Relaxed structures from a DFT study of SiH4 adsorbed on bare α-Al2O3(0001)

They can include metastable forms and reference structures, such as a clean host or a free molecule. Learned potentials proposed many of the starting structures, and made any amorphous part.

A slab (Al56H4O84Si), relaxed in r2SCAN+rVV10 with the first 35 atoms held:
145
Lattice="12.5758 0 0 -6.2879 10.891 0 0 0 24" pbc="T T F"
Al 0.001 0 5
Al 8.085 1.556 5
Al 3.594 3.112 5
Al -0.897 4.668 5
Al 7.187 6.224 5
Al 2.696 7.78 5
Al -1.796 9.335 5
O 11.002 0.59 5.137
O 1.299 1.069 5.137
O 3.871 1.453 5.137
O 6.511 2.146 5.137
O 9.383 2.625 5.137
O -0.621 3.009 5.137
O 2.019 3.702 5.137
O 4.892 4.181 5.137
O 7.464 4.565 5.137
O -2.472 5.258 5.137
O 0.401 5.737 5.137
O 2.972 6.121 5.137
O 5.612 6.814 5.137
O -4.091 7.293 5.137
O -1.519 7.677 5.137
O 1.121 8.369 5.137
O 3.994 8.848 5.137
O 6.565 9.233 5.137
O -3.37 9.925 5.137
O -0.498 10.404 5.137
O 2.074 10.789 5.137
Al 5.391 1.038 6.002
Al 0.899 2.594 6.002
Al 8.984 4.149 6.002
Al 4.492 5.705 6.002
Al 0.001 7.261 6.002
Al -4.49 8.817 6.002
Al 3.594 10.373 6.002
Al 2.695 0.52 6.284
Al 10.781 2.075 6.284
Al 6.289 3.631 6.284
Al 1.797 5.186 6.284
Al -2.694 6.742 6.284
Al 5.391 8.299 6.284
Al 0.899 9.854 6.284
O 4.277 0.062 7.283
O 6.792 0.561 7.283
O 9.594 0.934 7.282
O -0.215 1.618 7.28
O 2.302 2.116 7.28
O 5.102 2.49 7.283
O 7.868 3.173 7.283
O 10.381 3.674 7.278
O 0.612 4.047 7.28
O 3.381 4.733 7.279
O 5.894 5.229 7.282
O 8.694 5.602 7.282
O -1.113 6.285 7.282
O 1.403 6.785 7.282
O 4.205 7.158 7.283
O 6.972 7.84 7.282
O -3.088 8.339 7.283
O -0.287 8.714 7.283
O 2.481 9.398 7.282
O 4.997 9.896 7.282
O -4.777 10.265 7.279
Al 0.005 0.002 8.175
Al 8.087 1.556 8.178
Al 3.59 3.116 8.173
Al -0.898 4.664 8.175
Al 7.187 6.223 8.177
Al 2.696 7.78 8.177
Al -1.796 9.334 8.178
Al 5.389 1.039 8.577
Al 0.898 2.594 8.6
Al 8.984 4.15 8.583
Al 4.492 5.706 8.582
Al 0.001 7.259 8.582
Al -4.491 8.816 8.581
Al 3.597 10.374 8.582
O 8.376 0.104 9.478
O 11.177 0.478 9.478
O 1.116 0.964 9.464
O 3.883 1.658 9.482
O 6.678 2.03 9.484
O 9.198 2.533 9.48
O -0.621 3.223 9.463
O 2.204 3.593 9.466
O 4.708 4.091 9.48
O 7.475 4.771 9.48
O -2.302 5.145 9.479
O 0.217 5.644 9.479
O 2.986 6.326 9.482
O 5.784 6.7 9.48
O 8.3 7.201 9.481
O -1.506 7.885 9.48
O 1.294 8.255 9.48
O 3.809 8.757 9.479
O 6.581 9.437 9.482
O -3.199 9.81 9.482
O -0.683 10.317 9.485
Al 2.686 0.525 10.469
Al 10.793 2.079 10.476
Al 6.286 3.632 10.478
Al 1.793 5.175 10.477
Al -2.692 6.739 10.477
Al 5.391 8.302 10.477
Al 0.903 9.853 10.477
Al 0.005 0.014 10.755
Al 8.093 1.557 10.759
Al 3.582 3.113 10.75
Al -0.891 4.659 10.755
Al 7.187 6.223 10.759
Al 2.695 7.776 10.759
Al -1.798 9.337 10.761
O 6.972 0.447 11.621
O 9.612 1.142 11.623
O -0.387 1.537 11.614
O 2.456 2.009 11.614
O 5.104 2.699 11.623
O 7.684 3.08 11.623
O -2.015 3.559 11.627
O 0.624 4.239 11.614
O 3.191 4.632 11.63
O 6.066 5.115 11.624
O 8.706 5.808 11.624
O -1.295 6.187 11.62
O 1.576 6.667 11.624
O 4.216 7.366 11.624
O 6.785 7.746 11.623
O -2.915 8.226 11.624
O -0.276 8.92 11.623
O 2.298 9.303 11.623
O 5.174 9.789 11.621
O -4.767 10.48 11.628
O -2.202 10.865 11.624
Al 5.395 1.038 11.703
Al 8.984 4.149 11.749
Al 4.49 5.705 11.739
Al 0 7.259 11.747
Al -4.492 8.817 11.731
Al 3.597 10.373 11.748
Al 0.892 2.599 11.959
H 1.041 2.551 13.831
H 2.47 0.595 14.125
H 3.435 2.88 14.155
Si 2.299 2.008 14.496
H 1.929 2.148 15.926

A slab (Al56H4O84Si), relaxed in r2SCAN+rVV10 with the first 35 atoms held:
145
Lattice="12.5758 0 0 -6.2879 10.891 0 0 0 24" pbc="T T F"
Al 0.001 0 5
Al 8.085 1.556 5
Al 3.594 3.112 5
Al -0.897 4.668 5
Al 7.187 6.224 5
Al 2.696 7.78 5
Al -1.796 9.335 5
O 11.002 0.59 5.137
O 1.299 1.069 5.137
O 3.871 1.453 5.137
O 6.511 2.146 5.137
O 9.383 2.625 5.137
O -0.621 3.009 5.137
O 2.019 3.702 5.137
O 4.892 4.181 5.137
O 7.464 4.565 5.137
O -2.472 5.258 5.137
O 0.401 5.737 5.137
O 2.972 6.121 5.137
O 5.612 6.814 5.137
O -4.091 7.293 5.137
O -1.519 7.677 5.137
O 1.121 8.369 5.137
O 3.994 8.848 5.137
O 6.565 9.233 5.137
O -3.37 9.925 5.137
O -0.498 10.404 5.137
O 2.074 10.789 5.137
Al 5.391 1.038 6.002
Al 0.899 2.594 6.002
Al 8.984 4.149 6.002
Al 4.492 5.705 6.002
Al 0.001 7.261 6.002
Al -4.49 8.817 6.002
Al 3.594 10.373 6.002
Al 2.695 0.52 6.284
Al 10.781 2.075 6.284
Al 6.289 3.631 6.284
Al 1.797 5.186 6.284
Al -2.694 6.742 6.284
Al 5.391 8.299 6.284
Al 0.899 9.854 6.283
O 4.278 0.061 7.283
O 6.792 0.561 7.283
O 9.594 0.934 7.282
O -0.215 1.618 7.28
O 2.302 2.116 7.28
O 5.102 2.49 7.282
O 7.868 3.173 7.283
O 10.381 3.674 7.278
O 0.612 4.047 7.28
O 3.381 4.733 7.278
O 5.894 5.229 7.281
O 8.694 5.602 7.282
O -1.113 6.285 7.282
O 1.403 6.785 7.282
O 4.205 7.158 7.282
O 6.972 7.84 7.282
O -3.088 8.339 7.282
O -0.287 8.714 7.283
O 2.481 9.398 7.282
O 4.997 9.896 7.282
O -4.777 10.265 7.279
Al 0.005 0.003 8.175
Al 8.087 1.556 8.177
Al 3.59 3.116 8.173
Al -0.898 4.664 8.175
Al 7.187 6.223 8.177
Al 2.696 7.78 8.177
Al -1.796 9.334 8.178
Al 5.389 1.039 8.578
Al 0.898 2.594 8.6
Al 8.984 4.15 8.582
Al 4.492 5.706 8.581
Al 0.001 7.259 8.582
Al -4.491 8.816 8.58
Al 3.597 10.374 8.582
O 8.376 0.104 9.478
O 11.177 0.478 9.478
O 1.116 0.964 9.464
O 3.884 1.658 9.481
O 6.679 2.03 9.484
O 9.198 2.533 9.48
O -0.62 3.223 9.463
O 2.204 3.594 9.465
O 4.708 4.091 9.48
O 7.475 4.772 9.479
O -2.302 5.145 9.479
O 0.217 5.644 9.479
O 2.986 6.326 9.482
O 5.784 6.7 9.48
O 8.301 7.201 9.481
O -1.506 7.885 9.48
O 1.294 8.255 9.48
O 3.81 8.757 9.479
O 6.581 9.437 9.482
O -3.199 9.81 9.481
O -0.683 10.317 9.485
Al 2.686 0.525 10.469
Al 10.793 2.079 10.476
Al 6.286 3.632 10.477
Al 1.793 5.175 10.477
Al -2.692 6.739 10.477
Al 5.392 8.302 10.477
Al 0.903 9.853 10.477
Al 0.005 0.014 10.755
Al 8.093 1.557 10.759
Al 3.582 3.113 10.75
Al -0.891 4.659 10.755
Al 7.187 6.223 10.759
Al 2.695 7.777 10.759
Al -1.798 9.337 10.761
O 6.973 0.447 11.621
O 9.612 1.142 11.623
O -0.387 1.537 11.614
O 2.456 2.009 11.613
O 5.104 2.698 11.622
O 7.684 3.08 11.623
O -2.015 3.559 11.627
O 0.625 4.239 11.614
O 3.191 4.632 11.631
O 6.067 5.115 11.624
O 8.707 5.808 11.624
O -1.295 6.187 11.621
O 1.576 6.667 11.624
O 4.216 7.366 11.623
O 6.785 7.746 11.623
O -2.915 8.226 11.624
O -0.276 8.92 11.623
O 2.298 9.303 11.623
O 5.175 9.789 11.622
O -4.767 10.48 11.628
O -2.201 10.864 11.624
Al 5.395 1.038 11.704
Al 8.985 4.149 11.749
Al 4.49 5.705 11.738
Al 0.001 7.259 11.747
Al -4.492 8.817 11.731
Al 3.597 10.373 11.748
Al 0.892 2.599 11.958
H 1.04 2.552 13.834
H 2.484 0.609 14.134
H 3.431 2.905 14.15
Si 2.304 2.023 14.497
H 1.936 2.171 15.927

A slab (Al56H4O84Si), relaxed in r2SCAN+rVV10 with the first 35 atoms held:
145
Lattice="12.5758 0 0 -6.2879 10.891 0 0 0 24" pbc="T T F"
Al 0.001 0 5
Al 8.085 1.556 5
Al 3.594 3.112 5
Al -0.897 4.668 5
Al 7.187 6.224 5
Al 2.696 7.78 5
Al -1.796 9.335 5
O 11.002 0.59 5.137
O 1.299 1.069 5.137
O 3.871 1.453 5.137
O 6.511 2.146 5.137
O 9.383 2.625 5.137
O -0.621 3.009 5.137
O 2.019 3.702 5.137
O 4.892 4.181 5.137
O 7.464 4.565 5.137
O -2.472 5.258 5.137
O 0.401 5.737 5.137
O 2.972 6.121 5.137
O 5.612 6.814 5.137
O -4.091 7.293 5.137
O -1.519 7.677 5.137
O 1.121 8.369 5.137
O 3.994 8.848 5.137
O 6.565 9.233 5.137
O -3.37 9.925 5.137
O -0.498 10.404 5.137
O 2.074 10.789 5.137
Al 5.391 1.038 6.002
Al 0.899 2.594 6.002
Al 8.984 4.149 6.002
Al 4.492 5.705 6.002
Al 0.001 7.261 6.002
Al -4.49 8.817 6.002
Al 3.594 10.373 6.002
Al 2.695 0.52 6.284
Al 10.781 2.074 6.284
Al 6.289 3.631 6.284
Al 1.797 5.186 6.284
Al -2.694 6.742 6.284
Al 5.391 8.299 6.284
Al 0.899 9.854 6.284
O 4.277 0.062 7.282
O 6.792 0.561 7.282
O 9.593 0.934 7.282
O -0.216 1.618 7.28
O 2.301 2.117 7.279
O 5.102 2.491 7.282
O 7.869 3.174 7.283
O 10.382 3.673 7.278
O 0.611 4.048 7.28
O 3.381 4.733 7.279
O 5.895 5.229 7.282
O 8.695 5.602 7.282
O -1.112 6.285 7.283
O 1.403 6.785 7.283
O 4.205 7.158 7.283
O 6.972 7.84 7.282
O -3.087 8.339 7.283
O -0.287 8.713 7.283
O 2.48 9.397 7.283
O 4.996 9.896 7.282
O -4.777 10.265 7.278
Al 0.005 0.002 8.175
Al 8.085 1.556 8.177
Al 3.59 3.115 8.175
Al -0.898 4.663 8.173
Al 7.188 6.224 8.177
Al 2.698 7.78 8.178
Al -1.796 9.337 8.178
Al 5.388 1.04 8.582
Al 0.899 2.592 8.6
Al 8.983 4.149 8.581
Al 4.494 5.705 8.581
Al 0.001 7.259 8.578
Al -4.491 8.817 8.583
Al 3.596 10.374 8.582
O 8.375 0.104 9.48
O 11.175 0.478 9.479
O 1.114 0.963 9.464
O 3.881 1.661 9.479
O 6.683 2.033 9.479
O 9.2 2.534 9.483
O -0.619 3.224 9.466
O 2.203 3.596 9.464
O 4.708 4.092 9.482
O 7.477 4.771 9.48
O -2.302 5.144 9.48
O 0.217 5.646 9.482
O 2.987 6.327 9.482
O 5.784 6.699 9.481
O 8.301 7.199 9.48
O -1.502 7.88 9.484
O 1.29 8.252 9.485
O 3.808 8.756 9.48
O 6.578 9.436 9.48
O -3.198 9.811 9.48
O -0.683 10.313 9.478
Al 2.686 0.528 10.475
Al 10.793 2.076 10.477
Al 6.286 3.63 10.477
Al 1.798 5.175 10.469
Al -2.693 6.739 10.478
Al 5.393 8.302 10.477
Al 0.899 9.858 10.477
Al 0.006 0.01 10.755
Al 8.089 1.558 10.759
Al 3.58 3.109 10.756
Al -0.892 4.657 10.75
Al 7.188 6.224 10.76
Al 2.696 7.777 10.761
Al -1.8 9.341 10.759
O 6.966 0.451 11.623
O 9.609 1.143 11.624
O -0.388 1.533 11.614
O 2.458 2.008 11.614
O 5.106 2.699 11.622
O 7.684 3.08 11.624
O -2.012 3.559 11.631
O 0.627 4.234 11.613
O 3.19 4.634 11.628
O 6.07 5.114 11.624
O 8.708 5.808 11.624
O -1.294 6.183 11.622
O 1.575 6.664 11.624
O 4.216 7.365 11.624
O 6.788 7.747 11.624
O -2.915 8.226 11.623
O -0.278 8.927 11.621
O 2.296 9.304 11.623
O 5.173 9.787 11.621
O -4.768 10.478 11.627
O -2.2 10.864 11.623
Al 5.389 1.04 11.749
Al 8.985 4.148 11.739
Al 4.493 5.703 11.731
Al -0.001 7.265 11.703
Al -4.49 8.818 11.749
Al 3.596 10.373 11.748
Al 0.899 2.585 11.958
H 0.873 2.738 13.833
H 1.835 4.959 14.127
H -0.624 4.632 14.161
Si 0.705 4.096 14.5
H 0.77 3.705 15.929
